Relaxed surfaces of La8BiSP6 (Fm-3m)

Miller indices refer to the conventional cell with roughly a = 12.4 Å. A slab's termination, or an adsorbate's site, needn't be the most stable one. Unless it was free, the lattice is the bulk crystal's, which may come from another functional.

A (100) slab (2 Bi, 16 La, 12 P and 2 S atoms), relaxed in r2SCAN with the first 16 atoms held:
32
Lattice="8.6555 0 0 0 8.6555 0 0 0 24.8973" pbc="T T F"
Bi 0 0 10.957
P 4.328 0 10.957
La 2.218 2.218 10.957
La 6.437 2.218 10.957
P 0 4.328 10.957
S 4.328 4.328 10.957
La 2.218 6.437 10.957
La 6.437 6.437 10.957
La 4.328 4.328 13.94
La 4.328 0 14.017
P 2.164 2.164 14.017
P 6.492 2.164 14.017
La 0 4.328 14.017
P 2.164 6.492 14.017
P 6.492 6.492 14.017
La 0 0 14.094
La 0 0 7.817
La 4.328 0 8.048
P 2.18 2.18 7.961
P 6.476 2.18 7.961
La 0 4.328 8.048
La 4.328 4.328 7.953
P 2.18 6.476 7.961
P 6.476 6.476 7.961
La 2.117 2.117 16.922
La 6.539 2.117 16.922
La 2.117 6.539 16.922
La 6.539 6.539 16.922
P 4.328 0 16.987
P 0 4.328 16.987
S 0 0 17.08
Bi 4.328 4.328 17.481
